Relaxed surfaces of ZrFe2Al3Co6 (Immm)

Miller indices refer to the conventional cell with roughly a = 4.1 Å, b = 12.3 Å, c = 5.8 Å. A slab's termination, or an adsorbate's site, needn't be the most stable one. Unless it was free, the lattice is the bulk crystal's, which may come from another functional.

A (010) slab (6 Al, 12 Co, 4 Fe and 2 Zr atoms, net moment 23.7 μB), relaxed in r2SCAN with the first 8 atoms held:
24
Lattice="4.0948 0 0 0 5.8123 0 0 0 25.2153" pbc="T T F"
Zr 0 0 11.575
Co 2.047 1.553 11.575
Al 0 2.906 11.575
Co 2.047 4.26 11.575
Al 2.047 0 13.643
Fe 2.047 2.906 13.64
Co 0 1.493 13.676
Co 0 4.32 13.676
Co 2.047 1.449 7.525
Al 0 2.906 7.456
Co 2.047 4.363 7.525
Fe 0 0 7.631
Al 2.047 0 9.496
Co 0 1.509 9.473
Fe 2.047 2.906 9.492
Co 0 4.303 9.473
Fe 0 0 15.572
Co 2.047 1.463 15.646
Co 2.047 4.35 15.646
Al 0 2.906 15.686
Co 0 1.302 17.546
Co 0 4.51 17.546
Al 2.047 0 17.659
Zr 2.047 2.906 17.907

A (100) slab (18 Al, 36 Co, 12 Fe and 6 Zr atoms, net moment 72.1 μB), relaxed in r2SCAN:
72
Lattice="5.8123 0 0 0 12.2802 0 0 0 25.2371" pbc="T T F"
Zr 2.906 6.14 7.274
Co 1.519 0 7.411
Co 4.293 0 7.411
Al 0 2.037 7.461
Al 0 6.14 7.471
Al 0 10.243 7.461
Co 1.374 4.035 7.603
Co 4.439 4.035 7.603
Co 1.374 8.245 7.603
Co 4.439 8.245 7.603
Fe 2.906 2.088 7.664
Fe 2.906 10.193 7.664
Zr 0 0 9.508
Al 2.906 0 9.503
Al 2.906 4.127 9.534
Co 1.406 6.14 9.472
Co 4.406 6.14 9.472
Al 2.906 8.153 9.534
Co 1.487 2.116 9.574
Co 4.325 2.116 9.574
Fe 0 4.092 9.583
Fe 0 8.188 9.583
Co 1.487 10.164 9.574
Co 4.325 10.164 9.574
Co 1.557 0 11.581
Co 4.255 0 11.581
Al 0 2.064 11.603
Fe 2.906 2.063 11.605
Co 1.419 4.042 11.601
Co 4.393 4.042 11.601
Al 0 6.14 11.559
Zr 2.906 6.14 11.6
Co 1.419 8.238 11.601
Co 4.393 8.238 11.601
Al 0 10.217 11.603
Fe 2.906 10.217 11.605
Zr 0 0 13.637
Co 1.487 2.098 13.636
Co 4.326 2.098 13.636
Fe 0 4.077 13.632
Al 2.906 4.077 13.634
Fe 0 8.203 13.632
Al 2.906 8.204 13.634
Co 1.487 10.182 13.636
Co 4.326 10.182 13.636
Al 2.906 0 13.678
Co 1.349 6.14 13.656
Co 4.463 6.14 13.656
Al 0 2.013 15.703
Fe 2.906 2.048 15.654
Co 1.419 4.024 15.663
Co 4.394 4.024 15.663
Al 0 6.14 15.734
Zr 2.906 6.14 15.729
Co 1.419 8.256 15.663
Co 4.394 8.256 15.663
Fe 2.906 10.232 15.654
Al 0 10.267 15.703
Co 1.5 0 15.765
Co 4.312 0 15.765
Co 1.532 2.105 17.634
Co 4.28 2.105 17.634
Fe 0 4.053 17.574
Fe 0 8.228 17.574
Co 1.532 10.175 17.634
Co 4.28 10.175 17.634
Al 2.906 0 17.766
Al 2.906 4.103 17.776
Co 1.387 6.14 17.826
Co 4.426 6.14 17.826
Al 2.906 8.177 17.776
Zr 0 0 17.963

A (132) slab (15 Al, 30 Co, 10 Fe and 5 Zr atoms, net moment 61.2 μB), relaxed in r2SCAN:
60
Lattice="7.095 0 0 0.0175 10.0426 0 0 0 23.3444" pbc="T T F"
Zr 4.704 6.647 7.349
Co 2.311 0.895 7.495
Al 4.779 1.657 7.51
Co 4.797 9.25 7.525
Co 0.007 2.469 7.628
Al 7.081 4.943 7.581
Al 2.304 8.373 7.561
Fe 2.362 3.376 7.722
Co 4.747 4.062 7.659
Co 2.244 5.864 7.687
Co 0.059 7.476 7.681
Fe 7.104 10.007 7.744
Al 1.145 1.667 9.625
Co 3.6 2.547 9.559
Fe 5.922 3.318 9.638
Co 1.139 4.205 9.593
Al 3.575 5.022 9.601
Co 5.907 5.828 9.602
Co 3.527 7.44 9.609
Al 5.891 8.296 9.619
Zr 3.544 10.028 9.579
Co 5.962 0.827 9.655
Fe 1.156 6.68 9.66
Co 1.104 9.157 9.671
Al 7.058 5.019 11.64
Co 2.405 5.891 11.614
Fe 4.737 6.669 11.645
Co 7.051 7.54 11.643
Co 2.297 0.755 11.73
Al 4.738 1.627 11.704
Co 7.017 2.47 11.686
Zr 2.351 3.323 11.672
Co 4.78 4.176 11.658
Al 2.36 8.344 11.672
Co 4.763 9.148 11.701
Fe 7.077 10.019 11.699
Co 5.89 0.818 13.743
Al 1.127 1.624 13.743
Fe 5.875 3.327 13.706
Al 3.557 4.979 13.72
Co 5.835 5.819 13.689
Co 3.615 7.531 13.673
Al 5.923 8.393 13.726
Co 1.192 9.248 13.736
Fe 3.563 10.008 13.684
Co 3.563 2.44 13.751
Co 1.101 4.099 13.786
Zr 1.175 6.66 13.766
Fe 2.339 3.269 15.623
Fe 4.711 6.682 15.6
Co 2.457 0.782 15.657
Co 7.05 2.583 15.686
Co 4.695 4.177 15.717
Co 4.661 9.212 15.664
Al 4.716 1.703 15.763
Al 7.018 4.989 15.835
Co 2.391 5.751 15.85
Co 7.017 7.439 15.82
Al 2.415 8.315 15.783
Zr 7.11 10.041 15.995

A (110) slab (18 Al, 36 Co, 12 Fe and 6 Zr atoms, net moment 76.1 μB), relaxed in r2SCAN:
72
Lattice="5.8123 0 0 0 12.9449 0 0 0 26.6537" pbc="T T F"
Zr 0 0.083 7.373
Al 2.906 0.129 7.562
Co 1.484 1.96 8.266
Co 4.329 1.96 8.266
Co 1.337 8.254 8.304
Co 4.475 8.254 8.304
Al 2.906 3.915 8.74
Al 0 10.275 8.815
Fe 0 3.836 8.91
Fe 2.906 10.259 8.871
Co 1.379 5.94 9.3
Co 4.434 5.94 9.3
Co 1.486 12.262 9.338
Co 4.326 12.262 9.338
Al 0 1.257 10.088
Fe 2.906 1.28 10.127
Al 2.906 7.779 10.123
Fe 0 7.774 10.173
Co 1.415 3.168 10.719
Co 4.397 3.168 10.719
Co 1.509 9.666 10.749
Co 4.303 9.666 10.749
Al 0 5.221 11.307
Zr 2.906 5.188 11.321
Zr 0 11.641 11.407
Al 2.906 11.678 11.372
Co 1.485 0.693 12.059
Co 4.327 0.693 12.059
Co 1.428 7.169 12.07
Co 4.384 7.169 12.07
Fe 0 2.575 12.671
Al 2.906 2.576 12.667
Al 0 9.049 12.696
Fe 2.906 9.051 12.698
Co 1.348 4.535 13.294
Co 4.464 4.535 13.294
Co 1.558 10.997 13.359
Co 4.254 10.997 13.359
Al 0 0.011 13.986
Fe 2.906 0.011 13.983
Fe 0 6.48 13.956
Al 2.906 6.482 13.958
Co 1.421 1.893 14.594
Co 4.391 1.893 14.594
Co 1.478 8.362 14.583
Co 4.334 8.362 14.583
Zr 2.906 3.89 15.247
Al 0 3.853 15.282
Zr 0 10.344 15.333
Al 2.906 10.31 15.346
Co 1.397 5.865 15.905
Co 4.415 5.865 15.905
Co 1.491 12.364 15.935
Co 4.321 12.364 15.935
Fe 0 1.307 16.526
Al 0 7.752 16.53
Fe 2.906 7.758 16.48
Al 2.906 1.33 16.566
Co 1.42 3.27 17.315
Co 4.393 3.27 17.315
Co 1.528 9.591 17.354
Co 4.285 9.591 17.354
Fe 2.906 11.696 17.744
Fe 0 5.272 17.782
Al 2.906 5.256 17.839
Al 0 11.617 17.913
Co 1.569 7.278 18.349
Co 4.243 7.278 18.349
Co 1.422 0.626 18.387
Co 4.39 0.626 18.387
Al 0 2.457 19.092
Zr 2.906 2.503 19.281
